Relaxed point defects in GeSe2 (Fdd2)

Each is one defect in a periodic cell, named by the atoms that it adds and removes. Nearby atoms may have rearranged, and its site needn't be the most stable one. Unless it was free, the lattice is the bulk crystal's, which may come from another functional.

Pd in place of one Ge atom (Ge17PdSe36, charge -3, atomic moments summing to 0.8 μB), loosely relaxed in r2SCAN+rVV10:
54
Lattice="12.3823 0 0 6.1911 0 -10.7439 6.1911 11.8356 0" pbc="T T T"
Pd 12.406 11.834 -10.725
Ge 19.941 3.229 -10.632
Ge 11.012 8.583 -10.632
Se 19.689 5.564 -10.168
Se 11.264 6.246 -10.174
Se 17.918 8.841 -9.45
Se 13.029 2.97 -9.434
Se 6.773 1.847 -9.013
Ge 10.733 2.617 -8.968
Ge 20.217 9.187 -8.993
Se 11.813 9.974 -9.028
Ge 9.284 5.917 -8.932
Se 10.315 0.432 -8.155
Se 20.619 11.374 -8.179
Se 14.735 9.009 -7.764
Se 16.213 2.802 -7.745
Se 9.856 4.175 -7.395
Se 8.711 7.657 -7.392
Ge 13.922 3.229 -7.254
Ge 17.024 8.567 -7.271
Ge 18.571 11.827 -7.051
Se 13.461 5.469 -6.603
Se 17.476 6.323 -6.624
Se 6.937 3.054 -5.914
Se 11.622 8.755 -5.936
Se 12.982 1.786 -5.594
Ge 13.907 9.206 -5.55
Se 17.975 10.013 -5.62
Ge 4.65 2.607 -5.528
Ge 15.473 5.905 -5.417
Se 4.184 0.399 -4.803
Se 14.369 11.419 -4.838
Se 9.962 2.786 -3.959
Se 15.991 4.092 -3.962
Se 14.956 7.731 -3.976
Se 8.603 9.019 -3.967
Ge 7.687 3.279 -3.658
Ge 10.88 8.524 -3.676
Ge 12.382 11.821 -3.585
Se 7.282 5.502 -2.961
Se 11.283 6.303 -2.963
Se 6.617 1.795 -2.12
Se 12.937 3.043 -2.128
Se 18.024 8.789 -2.125
Se 11.972 9.995 -2.139
Ge 10.663 2.471 -1.651
Ge 9.282 5.912 -1.724
Ge 7.919 9.359 -1.656
Se 10.084 0.502 -0.684
Se 8.529 11.333 -0.717
Se 3.681 2.805 -0.4
Se 14.893 9.007 -0.422
Se 9.793 4.196 -0.217
Se 8.766 7.628 -0.216

Pd in place of one Ge atom (Ge17PdSe36, charge -1, atomic moments summing to 0.7 μB), relaxed in r2SCAN+rVV10:
54
Lattice="12.3823 0 0 6.1911 0 -10.7439 6.1911 11.8356 0" pbc="T T T"
Ge 10.857 8.682 -10.436
Se 19.61 5.378 -10.099
Se 11.264 6.372 -10.129
Se 13.047 2.969 -9.468
Se 17.806 8.817 -9.429
Se 6.708 1.574 -9.291
Ge 10.757 2.627 -8.996
Ge 20.092 9.175 -8.953
Ge 9.234 5.883 -8.942
Se 11.568 10.169 -8.833
Se 20.588 11.341 -8.151
Se 10.289 0.489 -8.097
Se 16.194 2.81 -7.764
Se 14.686 9.053 -7.677
Se 9.89 4.179 -7.417
Se 8.622 7.605 -7.408
Ge 13.92 3.259 -7.289
Ge 16.967 8.592 -7.224
Ge 12.359 0.003 -7.034
Se 13.459 5.503 -6.663
Se 17.445 6.373 -6.558
Se 6.89 3.094 -6.019
Se 11.603 8.769 -5.788
Se 13.046 1.797 -5.619
Se 17.936 10.037 -5.587
Ge 4.615 2.647 -5.544
Ge 15.424 5.925 -5.394
Ge 13.898 9.225 -5.449
Se 4.175 0.449 -4.776
Se 14.379 11.436 -4.758
Se 10.043 2.653 -4.11
Se 15.957 4.103 -3.964
Se 14.927 7.72 -3.902
Ge 7.795 3.302 -3.831
Se 8.621 9.023 -3.748
Ge 6.192 0.105 -3.574
Ge 10.942 8.622 -3.513
Se 7.616 5.628 -3.445
Se 11.47 6.498 -2.634
Se 6.67 1.989 -2.202
Se 12.984 2.868 -2.229
Se 11.943 10.189 -2.032
Ge 10.681 2.426 -1.8
Ge 9.326 5.907 -1.812
Se 18.042 9.609 -1.726
Ge 8.036 9.257 -1.447
Se 10.044 0.575 -0.588
Se 3.753 2.85 -0.454
Se 9.698 4.078 -0.405
Se 14.786 8.945 -0.383
Se 8.612 11.169 -0.323
Pd 18.565 11.618 -0.187
Se 8.535 7.37 -0.126
Ge 13.803 3.115 -0.011

Pd in place of one Ge atom (Ge17PdSe36, charge +1, atomic moments summing to 0.7 μB), loosely relaxed in r2SCAN+rVV10:
54
Lattice="12.3823 0 0 6.1911 0 -10.7439 6.1911 11.8356 0" pbc="T T T"
Ge 10.806 8.744 -10.615
Ge 20.043 3.056 -10.534
Se 11.213 6.424 -10.43
Se 19.578 5.349 -10.229
Se 13.106 3.006 -9.488
Se 17.763 8.779 -9.525
Ge 9.256 5.913 -9.117
Ge 20.033 9.219 -9.07
Se 6.838 1.507 -8.984
Ge 10.836 2.632 -8.997
Se 11.644 10.235 -9.025
Se 20.552 11.358 -8.198
Se 10.306 0.507 -8.102
Se 16.228 2.796 -7.774
Se 14.679 9.077 -7.67
Se 8.696 7.666 -7.608
Se 9.922 4.265 -7.535
Ge 13.953 3.262 -7.287
Ge 16.962 8.562 -7.3
Ge 18.545 11.829 -7.025
Se 17.427 6.328 -6.69
Se 13.465 5.484 -6.634
Se 6.951 3.138 -5.996
Se 11.661 8.768 -5.787
Se 17.965 9.971 -5.65
Se 13.031 1.802 -5.635
Ge 4.665 2.654 -5.555
Ge 15.47 5.881 -5.423
Ge 13.965 9.204 -5.413
Se 4.311 0.414 -4.912
Se 14.488 11.372 -4.609
Se 15.99 4.072 -3.957
Se 10.063 2.713 -3.915
Se 15.015 7.673 -3.914
Ge 7.762 3.299 -3.771
Se 8.581 9.095 -3.805
Ge 6.232 0.058 -3.568
Ge 10.906 8.667 -3.544
Se 7.493 5.576 -3.23
Se 11.397 6.53 -2.681
Se 6.643 1.944 -2.174
Se 11.831 10.214 -1.995
Se 12.869 1.976 -1.758
Ge 9.301 5.97 -1.757
Se 18.035 9.843 -1.803
Ge 10.492 2.466 -1.606
Ge 8.01 9.331 -1.52
Se 14.738 9.085 -0.516
Se 3.737 2.787 -0.437
Se 9.875 0.616 -0.329
Se 8.604 11.195 -0.268
Se 9.906 4.272 -0.221
Se 8.459 7.483 -0.134
Pd 18.523 11.818 -0.126

Ti in place of one Ge atom (Ge17Se36Ti), relaxed in r2SCAN+rVV10:
54
Lattice="12.3823 0 0 6.1911 0 -10.7439 6.1911 11.8356 0" pbc="T T T"
Ge 10.859 8.571 -10.586
Se 11.302 6.305 -10.13
Se 19.609 5.395 -9.993
Se 13.075 3.033 -9.442
Se 17.846 8.716 -9.438
Se 6.679 1.589 -9.349
Ge 10.797 2.598 -8.984
Ge 20.118 9.167 -8.993
Se 11.698 10.137 -9.036
Ge 9.281 5.872 -8.904
Se 20.577 11.366 -8.269
Se 10.348 0.402 -8.243
Se 16.178 2.799 -7.663
Se 14.755 8.993 -7.638
Se 9.905 4.135 -7.406
Se 8.726 7.663 -7.431
Ge 13.9 3.256 -7.23
Ge 17.032 8.524 -7.221
Ge 18.564 11.799 -7.08
Se 13.452 5.459 -6.498
Se 17.474 6.319 -6.509
Se 6.892 3.086 -5.898
Se 11.677 8.724 -5.813
Se 12.96 1.756 -5.633
Se 18.011 9.997 -5.627
Ge 4.62 2.609 -5.449
Ge 13.964 9.188 -5.413
Ge 15.466 5.895 -5.312
Se 4.186 0.398 -4.738
Se 14.407 11.403 -4.724
Se 9.99 2.931 -4.083
Se 8.583 8.921 -3.972
Se 16.043 4.102 -3.86
Se 14.954 7.695 -3.838
Ge 7.698 3.315 -3.684
Ge 10.894 8.541 -3.591
Ge 6.203 0.017 -3.543
Se 7.286 5.517 -2.921
Se 11.363 6.386 -2.752
Se 13.056 3.073 -2.274
Se 6.71 1.841 -2.106
Se 11.894 10.06 -2.063
Ge 10.759 2.652 -1.855
Se 17.948 9.336 -1.928
Ge 9.287 5.914 -1.701
Ge 7.962 9.257 -1.714
Se 10.224 0.473 -1.245
Se 8.471 11.382 -0.944
Se 3.763 2.815 -0.445
Se 14.793 8.941 -0.437
Se 9.86 4.146 -0.233
Se 8.631 7.608 -0.158
Ti 18.504 11.596 -0.161
Ge 13.846 3.202 -0.041

Ti in place of one Ge atom (Ge17Se36Ti, charge +2), loosely relaxed in r2SCAN+rVV10:
54
Lattice="12.3823 0 0 6.1911 0 -10.7439 6.1911 11.8356 0" pbc="T T T"
Ge 24.658 11.831 -10.657
Ge 10.97 8.587 -10.554
Se 13.087 3.228 -9.492
Se 11.807 6.652 -9.461
Se 17.839 8.705 -9.471
Se 6.693 1.877 -9.297
Ge 10.824 2.711 -9.029
Se 11.596 10.277 -9.02
Ge 20.092 9.121 -8.925
Se 10.405 0.429 -8.713
Ge 9.705 6.036 -8.644
Se 20.588 11.357 -8.367
Se 14.672 9.04 -7.703
Se 16.133 2.813 -7.594
Se 9.817 4.07 -7.369
Se 8.463 7.506 -7.31
Ge 16.941 8.558 -7.271
Ge 18.506 11.816 -7.303
Ge 13.857 3.33 -7.235
Se 17.402 6.369 -6.509
Se 13.368 5.478 -6.39
Se 11.595 8.751 -5.869
Se 12.719 1.796 -5.828
Se 17.923 10.107 -5.755
Se 6.799 3.176 -5.694
Ge 13.881 9.236 -5.478
Ge 4.516 2.642 -5.352
Ge 15.421 5.926 -5.289
Se 4.067 0.436 -4.658
Se 14.276 11.446 -4.745
Se 9.853 2.885 -4.027
Se 8.519 8.884 -3.961
Se 14.897 7.776 -3.895
Se 15.975 4.171 -3.78
Ge 10.836 8.539 -3.647
Ge 7.573 3.229 -3.454
Ge 12.283 11.798 -3.506
Se 11.348 6.306 -3.016
Se 13.129 2.671 -2.417
Se 7.333 5.272 -2.292
Se 17.894 8.679 -2.047
Se 11.786 9.994 -2.038
Se 6.627 1.671 -1.942
Ge 10.805 2.445 -1.944
Ge 7.816 9.102 -1.719
Ge 9.52 5.866 -1.609
Se 10.284 0.309 -1.185
Se 8.175 11.31 -0.918
Se 3.463 3.269 -0.403
Se 14.821 8.638 -0.317
Ti 13.182 3.55 -0.226
Se 14.901 5.504 -0.187
Se 10.511 4.109 -0.145
Se 8.865 7.63 -0.147

Ti in place of one Ge atom (Ge17Se36Ti, charge -2), loosely relaxed in r2SCAN+rVV10:
54
Lattice="12.3823 0 0 6.1911 0 -10.7439 6.1911 11.8356 0" pbc="T T T"
Ge 10.928 8.607 -10.677
Ge 18.567 0.258 -10.545
Se 19.889 5.342 -10.155
Se 11.426 6.548 -9.597
Se 17.817 8.727 -9.525
Se 18.565 2.33 -9.428
Se 13.168 3.043 -9.187
Se 11.729 10.269 -9.141
Ge 10.859 2.709 -8.961
Ge 20.091 9.103 -8.949
Ge 9.281 5.931 -8.775
Se 10.386 0.445 -8.392
Se 20.558 11.312 -8.231
Se 14.629 8.979 -7.767
Se 16.066 2.799 -7.497
Ge 16.902 8.465 -7.368
Se 9.926 4.144 -7.304
Se 8.5 7.627 -7.266
Ge 18.517 11.741 -7.099
Ge 13.807 3.15 -6.929
Se 17.225 6.178 -6.862
Se 13.276 5.293 -6.096
Se 6.918 2.931 -5.931
Se 11.585 8.66 -5.841
Se 17.878 9.892 -5.727
Ge 13.873 9.124 -5.523
Se 12.918 1.516 -5.444
Ge 4.661 2.59 -5.363
Ge 15.448 5.848 -5.316
Se 14.339 11.321 -4.792
Se 4.142 0.407 -4.628
Se 10.006 2.727 -4.244
Se 15.071 7.763 -3.969
Se 16.25 4.203 -3.792
Se 8.49 8.947 -3.842
Ge 7.769 3.226 -3.729
Ge 10.752 8.51 -3.602
Ge 12.383 11.775 -3.52
Se 7.34 5.458 -3.119
Se 11.292 6.344 -2.825
Se 13.103 3.399 -2.486
Se 6.831 1.733 -2.114
Ge 10.933 2.573 -2.067
Se 17.982 8.601 -2.086
Se 11.86 9.986 -2.067
Ge 9.24 5.811 -1.722
Se 10.829 0.269 -1.625
Ge 7.913 9.356 -1.418
Se 2.223 0.524 -0.469
Se 9.726 3.843 -0.486
Se 4.147 3.31 -0.416
Se 14.812 8.905 -0.376
Ti 14.122 3.003 -0.322
Se 8.647 7.311 -0.074

Ti in place of one Ge atom (Ge17Se36Ti, charge -1, atomic moments summing to 0.8 μB), loosely relaxed in r2SCAN+rVV10:
54
Lattice="12.3823 0 0 6.1911 0 -10.7439 6.1911 11.8356 0" pbc="T T T"
Ge 20.002 3.169 -10.711
Ge 10.92 8.608 -10.535
Se 11.29 6.291 -10.166
Se 19.635 5.444 -10.099
Se 17.857 8.759 -9.472
Se 13.057 2.991 -9.434
Se 6.694 1.626 -9.25
Ge 10.768 2.606 -8.984
Ge 9.277 5.874 -8.951
Ge 20.136 9.165 -9.001
Se 11.686 10.188 -9.004
Se 10.318 0.429 -8.179
Se 20.574 11.358 -8.241
Se 16.174 2.801 -7.71
Se 14.74 9.004 -7.668
Se 9.876 4.152 -7.415
Se 8.716 7.64 -7.442
Ge 17.025 8.536 -7.267
Ge 13.899 3.234 -7.235
Ge 18.558 11.801 -7.072
Se 17.438 6.311 -6.592
Se 13.432 5.447 -6.523
Se 6.9 3.08 -5.962
Se 11.674 8.712 -5.821
Se 12.98 1.744 -5.611
Se 18.002 9.977 -5.637
Ge 4.627 2.62 -5.499
Ge 15.46 5.865 -5.351
Ge 13.956 9.198 -5.44
Se 4.208 0.398 -4.809
Se 14.409 11.423 -4.777
Se 9.994 2.879 -4.068
Se 16.021 4.075 -3.883
Se 14.997 7.697 -3.898
Se 8.624 8.962 -3.898
Ge 7.701 3.308 -3.744
Ge 6.209 0.024 -3.583
Ge 10.929 8.555 -3.581
Se 7.359 5.538 -3.046
Se 11.38 6.397 -2.743
Se 6.629 1.888 -2.172
Se 13.023 2.905 -2.207
Se 11.968 10.073 -2.079
Se 18.012 9.417 -1.884
Ge 10.705 2.546 -1.812
Ge 9.294 5.918 -1.714
Ge 8.013 9.3 -1.615
Se 10.022 0.508 -0.996
Se 8.584 11.329 -0.728
Se 3.749 2.842 -0.435
Se 14.832 8.933 -0.426
Se 9.815 4.136 -0.272
Ti 18.496 11.644 -0.171
Se 8.623 7.547 -0.134

Ti in place of one Ge atom (Ge17Se36Ti, charge +1, atomic moments summing to 0.6 μB), loosely relaxed in r2SCAN+rVV10:
54
Lattice="12.3823 0 0 6.1911 0 -10.7439 6.1911 11.8356 0" pbc="T T T"
Ge 20.038 3.1 -10.551
Ge 10.912 8.734 -10.538
Se 19.634 5.406 -10.209
Se 11.356 6.444 -10.135
Se 13.109 3.088 -9.547
Se 17.844 8.767 -9.5
Se 6.84 1.473 -9.074
Ge 10.844 2.635 -9.057
Se 11.724 10.369 -9.068
Ge 9.288 5.912 -9.012
Ge 20.118 9.193 -9.025
Se 10.398 0.416 -8.381
Se 20.598 11.391 -8.297
Se 16.198 2.707 -7.706
Se 14.764 9.088 -7.664
Se 9.874 4.155 -7.505
Se 8.676 7.642 -7.484
Ge 13.93 3.295 -7.333
Ge 17.043 8.553 -7.279
Ge 12.384 0.005 -7.139
Se 13.536 5.548 -6.724
Se 17.499 6.334 -6.591
Se 6.868 3.148 -5.863
Se 11.7 8.721 -5.835
Se 12.873 1.87 -5.735
Se 18.054 10.021 -5.689
Ge 4.597 2.602 -5.469
Ge 15.482 5.914 -5.404
Ge 13.982 9.218 -5.428
Se 4.206 0.366 -4.792
Se 14.436 11.426 -4.691
Se 9.957 2.879 -3.941
Se 15.865 4.064 -3.95
Se 15.024 7.711 -3.904
Se 8.603 8.951 -3.931
Ge 7.645 3.321 -3.639
Ge 10.918 8.526 -3.613
Ge 6.201 0.002 -3.549
Se 7.256 5.502 -2.82
Se 11.343 6.359 -2.769
Se 6.598 1.846 -2.106
Se 11.942 10.023 -2.082
Se 12.899 2.231 -1.876
Se 18.04 9.594 -1.872
Ge 10.52 2.546 -1.667
Ge 9.287 5.925 -1.669
Ge 8.037 9.287 -1.658
Se 9.922 0.491 -0.772
Se 8.642 11.347 -0.772
Se 3.724 2.838 -0.482
Se 14.838 8.963 -0.453
Ti 18.564 11.83 -0.298
Se 9.95 4.243 -0.123
Se 8.604 7.592 -0.109

Ti in place of one Ge atom (Ge17Se36Ti, charge -4), loosely relaxed in r2SCAN+rVV10:
54
Lattice="12.3823 0 0 6.1911 0 -10.7439 6.1911 11.8356 0" pbc="T T T"
Ge 11.144 8.273 -10.728
Se 16.76 3.81 -10.62
Ge 12.326 11.785 -10.625
Ti 19.268 3.368 -10.398
Se 11.991 6.371 -9.82
Se 18.012 8.728 -9.465
Se 13.019 3.006 -9.388
Se 11.72 10.001 -9.214
Se 19.29 5.153 -8.974
Ge 9.469 5.819 -9.022
Se 6.692 1.436 -8.89
Ge 10.66 2.762 -8.918
Ge 20.333 8.988 -8.87
Se 10.38 0.43 -8.443
Se 20.603 11.334 -8.436
Se 14.73 9.092 -7.765
Se 16.048 2.932 -7.604
Ge 16.996 8.54 -7.35
Ge 18.575 11.781 -7.259
Ge 13.752 3.279 -7.164
Se 10.133 4.201 -7.154
Se 8.891 7.685 -7.222
Se 17.203 6.258 -6.784
Se 13.214 5.417 -6.283
Se 6.836 3.17 -5.905
Se 11.7 8.914 -5.944
Se 17.994 10.004 -5.759
Se 12.873 1.644 -5.657
Ge 13.973 9.355 -5.524
Ge 16.944 2.745 -5.43
Ge 15.334 5.956 -5.336
Se 4.216 0.484 -4.833
Se 14.438 11.562 -4.757
Se 8.625 9.228 -4.117
Se 9.819 2.996 -3.925
Se 14.983 7.867 -3.948
Se 15.978 4.213 -3.825
Ge 7.522 3.547 -3.666
Ge 10.878 8.606 -3.711
Ge 6.194 0.091 -3.57
Se 6.992 5.747 -3.146
Se 11.176 6.402 -3.147
Se 13.102 2.982 -2.202
Se 17.984 8.769 -2.224
Se 6.51 1.957 -2.142
Se 11.914 10.104 -2.124
Ge 7.894 9.278 -1.855
Ge 10.847 2.545 -1.798
Ge 9.151 5.707 -1.751
Se 10.432 0.253 -1.287
Se 8.182 11.485 -1.058
Se 8.967 7.826 -0.414
Se 14.945 8.456 -0.32
Se 3.31 3.238 -0.142

Ti in place of one Ge atom (Ge17Se36Ti, charge -3, atomic moments summing to 0.8 μB), loosely relaxed in r2SCAN+rVV10:
54
Lattice="12.3823 0 0 6.1911 0 -10.7439 6.1911 11.8356 0" pbc="T T T"
Se 17.048 3.869 -10.601
Ge 12.327 11.759 -10.552
Ti 19.556 3.265 -10.546
Se 11.333 6.296 -10.012
Se 19.64 5.546 -9.663
Se 17.831 8.831 -9.541
Se 13.07 3.07 -9.385
Se 11.665 9.934 -9.177
Ge 10.725 2.745 -8.955
Ge 20.131 9.176 -9.044
Se 6.819 1.396 -8.874
Ge 9.343 5.954 -8.717
Se 20.519 11.44 -8.454
Se 10.297 0.514 -8.211
Se 14.688 9.109 -7.736
Se 16.128 2.867 -7.627
Se 8.798 7.881 -7.359
Ge 16.966 8.582 -7.363
Ge 12.355 0.003 -7.176
Ge 13.851 3.281 -7.177
Se 10.05 4.248 -7.192
Se 17.276 6.292 -6.871
Se 13.323 5.45 -6.369
Se 6.872 3.084 -5.927
Se 11.67 8.838 -5.823
Se 18.031 9.981 -5.752
Se 12.938 1.711 -5.624
Ge 13.949 9.313 -5.488
Ge 4.598 2.686 -5.435
Ge 15.437 5.929 -5.4
Se 4.16 0.475 -4.736
Se 14.392 11.515 -4.731
Se 15.063 7.821 -4
Se 8.623 9.124 -3.977
Se 9.903 2.98 -3.909
Se 16.044 4.214 -3.868
Ge 7.602 3.502 -3.701
Ge 10.887 8.556 -3.568
Ge 6.171 0.091 -3.531
Se 7.085 5.713 -3.22
Se 11.256 6.416 -2.839
Se 13.257 2.771 -2.265
Se 17.919 8.733 -2.252
Se 6.585 1.961 -2.144
Se 11.873 10.144 -2.051
Ge 10.993 2.55 -1.779
Ge 9.124 5.58 -1.685
Ge 7.824 9.13 -1.725
Se 10.411 0.308 -1.163
Se 8.188 11.317 -0.936
Se 14.758 8.833 -0.501
Se 3.477 2.944 -0.241
Se 8.656 7.571 -0.226
Ge 4.674 8.449 -0.072

Co in place of one Ge atom (CoGe17Se36, charge -1, atomic moments summing to 3.4 μB), loosely relaxed in r2SCAN+rVV10:
54
Lattice="12.3823 0 0 6.1911 0 -10.7439 6.1911 11.8356 0" pbc="T T T"
Ge 10.849 8.565 -10.732
Ge 6.213 0.036 -10.64
Se 19.67 5.493 -10.01
Se 11.301 6.374 -9.986
Se 17.831 8.817 -9.453
Se 6.654 1.846 -9.252
Se 13.051 3.02 -9.333
Se 11.708 10.122 -9.166
Ge 20.121 9.192 -9.001
Ge 10.743 2.676 -8.911
Ge 9.252 5.932 -8.84
Se 20.537 11.396 -8.257
Se 10.287 0.499 -8.084
Se 16.152 2.885 -7.633
Se 14.715 9.005 -7.65
Se 8.671 7.737 -7.378
Se 9.953 4.251 -7.297
Ge 17.004 8.56 -7.255
Ge 13.869 3.244 -7.129
Ge 18.542 11.827 -7.033
Se 17.419 6.324 -6.627
Se 13.402 5.42 -6.327
Se 6.95 3.062 -5.939
Se 11.662 8.735 -5.799
Se 17.963 9.997 -5.616
Se 13.027 1.698 -5.519
Ge 4.676 2.632 -5.462
Ge 13.951 9.188 -5.416
Ge 15.49 5.884 -5.302
Se 4.215 0.4 -4.828
Se 14.421 11.372 -4.645
Se 10.033 2.801 -4.124
Se 8.573 8.988 -3.968
Se 14.969 7.705 -3.856
Se 16.189 4.145 -3.834
Ge 7.764 3.286 -3.723
Ge 10.86 8.554 -3.575
Ge 6.179 0.022 -3.548
Se 7.33 5.51 -3.039
Se 11.347 6.372 -2.812
Se 13.185 3.246 -2.215
Se 17.898 8.772 -2.191
Se 6.68 1.868 -2.146
Se 11.799 10.108 -2.037
Ge 10.952 2.637 -1.928
Ge 9.284 5.859 -1.735
Ge 7.801 9.181 -1.729
Se 10.575 0.364 -1.389
Se 8.311 11.327 -0.906
Se 14.762 8.983 -0.466
Se 3.703 2.834 -0.337
Se 9.791 4.01 -0.349
Se 8.681 7.577 -0.202
Co 13.863 3.323 -0.002

Co in place of one Ge atom (CoGe17Se36, charge +1, atomic moments summing to 1.8 μB), relaxed in r2SCAN+rVV10:
54
Lattice="12.3823 0 0 6.1911 0 -10.7439 6.1911 11.8356 0" pbc="T T T"
Ge 10.822 8.547 -10.615
Se 11.13 6.208 -10.44
Se 19.506 5.31 -9.921
Se 18.669 1.482 -9.645
Se 17.832 8.671 -9.523
Se 13.059 3.012 -9.368
Ge 20.096 9.171 -9.088
Se 11.73 10.018 -9.052
Ge 9.262 5.843 -8.984
Ge 10.784 2.59 -8.914
Se 20.536 11.353 -8.306
Se 10.324 0.402 -8.17
Se 14.726 9.062 -7.691
Se 16.117 2.848 -7.572
Se 8.776 7.676 -7.562
Se 9.887 4.176 -7.401
Ge 16.988 8.49 -7.31
Ge 13.826 3.227 -7.132
Ge 18.558 11.722 -7.055
Se 17.293 6.22 -6.773
Se 13.326 5.378 -6.289
Se 6.886 3.01 -5.91
Se 11.703 8.751 -5.806
Se 18.026 9.87 -5.666
Se 12.977 1.638 -5.571
Ge 4.607 2.629 -5.381
Ge 13.99 9.208 -5.444
Ge 15.441 5.878 -5.32
Se 4.151 0.443 -4.624
Se 14.408 11.395 -4.649
Se 9.992 2.58 -4.06
Se 8.639 8.93 -3.953
Se 15.064 7.743 -3.9
Se 16.137 4.181 -3.798
Ge 7.735 3.268 -3.711
Ge 10.964 8.6 -3.574
Ge 6.195 0.049 -3.491
Se 7.551 5.599 -3.382
Se 11.455 6.472 -2.685
Se 13.105 3.118 -2.393
Se 6.743 1.88 -2.056
Se 11.858 10.126 -1.989
Ge 10.832 2.81 -1.89
Ge 9.303 6.01 -1.83
Se 18.03 9.659 -1.805
Ge 8.046 9.285 -1.692
Se 8.519 11.352 -0.767
Se 14.792 9.045 -0.532
Se 3.712 2.706 -0.392
Se 9.723 4.215 -0.363
Se 10.603 0.959 -0.265
Ge 13.817 3.237 -0.156
Se 8.535 7.538 -0.193
Co 6.29 11.282 -0.143

Co in place of one Ge atom (CoGe17Se36, charge +3), loosely relaxed in r2SCAN+rVV10:
54
Lattice="12.3823 0 0 6.1911 0 -10.7439 6.1911 11.8356 0" pbc="T T T"
Ge 20.06 3.314 -10.54
Se 19.72 5.621 -10.352
Se 11.393 6.415 -10.115
Se 12.251 10.213 -9.585
Se 17.887 8.79 -9.483
Se 13.058 3.13 -9.43
Se 6.608 1.765 -9.039
Ge 10.796 2.648 -8.972
Ge 9.306 6.03 -9.008
Ge 20.149 9.279 -9.028
Se 20.535 11.526 -8.367
Se 10.316 0.509 -8.105
Se 16.242 2.975 -7.664
Se 14.842 9.002 -7.598
Se 9.743 4.222 -7.529
Se 8.771 7.789 -7.494
Ge 17.13 8.536 -7.251
Ge 13.919 3.332 -7.224
Ge 12.378 0.051 -7.041
Se 13.525 5.56 -6.555
Se 17.564 6.338 -6.518
Se 6.925 3.039 -5.874
Se 11.769 8.781 -5.877
Se 18.122 10.012 -5.665
Se 13.026 1.831 -5.61
Ge 4.628 2.615 -5.436
Ge 14.05 9.201 -5.376
Ge 15.538 5.92 -5.327
Se 4.217 0.395 -4.754
Se 14.484 11.4 -4.622
Se 8.672 9.292 -4.045
Se 9.981 2.802 -3.872
Se 16.013 4.097 -3.861
Se 14.961 7.667 -3.81
Ge 10.926 8.582 -3.666
Ge 7.651 3.24 -3.622
Ge 12.407 11.792 -3.522
Se 11.123 6.261 -3.272
Se 7.176 5.413 -2.85
Se 17.854 8.827 -2.445
Se 6.664 1.767 -2.04
Se 11.878 10.009 -2.026
Ge 9.265 5.89 -1.853
Ge 7.736 9.08 -1.924
Se 12.843 2.074 -1.658
Ge 10.466 2.6 -1.589
Se 14.863 9.192 -0.498
Se 10.035 0.603 -0.397
Se 3.669 2.662 -0.414
Se 8.755 7.658 -0.36
Se 9.935 4.364 -0.157
Ge 4.723 8.541 -0.237
Se 7.909 10.895 -0.136
Co 12.243 0.467 -0.038

Co in place of one Ge atom (CoGe17Se36, charge -3, atomic moments summing to 2.1 μB), loosely relaxed in r2SCAN+rVV10:
54
Lattice="12.3823 0 0 6.1911 0 -10.7439 6.1911 11.8356 0" pbc="T T T"
Ge 20.043 3.22 -10.678
Ge 10.926 8.618 -10.649
Co 6.201 0.01 -10.524
Se 19.706 5.505 -10.086
Se 11.302 6.347 -10.019
Se 17.866 8.821 -9.465
Se 13.098 3.013 -9.444
Se 6.89 1.786 -9.051
Ge 10.801 2.637 -8.988
Ge 20.159 9.185 -8.983
Se 11.691 10.078 -9.044
Ge 9.291 5.93 -8.846
Se 10.361 0.439 -8.211
Se 20.601 11.382 -8.209
Se 16.249 2.81 -7.703
Se 14.691 9.027 -7.747
Se 9.891 4.164 -7.372
Se 8.651 7.662 -7.346
Ge 16.985 8.575 -7.266
Ge 13.951 3.251 -7.234
Ge 18.576 11.828 -7.048
Se 13.479 5.498 -6.575
Se 17.433 6.321 -6.627
Se 6.946 3.077 -5.867
Se 11.603 8.74 -5.895
Se 12.978 1.766 -5.589
Se 17.973 10.04 -5.612
Ge 4.649 2.636 -5.465
Ge 13.895 9.213 -5.515
Ge 15.471 5.917 -5.367
Se 14.333 11.447 -4.831
Se 4.174 0.424 -4.726
Se 10.009 2.811 -4.002
Se 8.564 9.032 -3.999
Se 16.008 4.145 -3.884
Se 14.954 7.731 -3.932
Ge 10.849 8.543 -3.652
Ge 7.722 3.278 -3.632
Ge 6.186 0.002 -3.545
Se 11.264 6.316 -2.958
Se 7.294 5.504 -2.935
Se 13.058 3.097 -2.184
Se 17.912 8.738 -2.156
Se 6.697 1.782 -2.067
Se 11.919 10.019 -2.098
Ge 10.792 2.509 -1.749
Ge 9.286 5.913 -1.704
Ge 7.798 9.33 -1.74
Se 10.318 0.454 -0.865
Se 8.275 11.384 -0.86
Se 3.783 2.884 -0.442
Se 14.81 8.947 -0.432
Se 9.817 4.134 -0.258
Se 8.768 7.695 -0.258
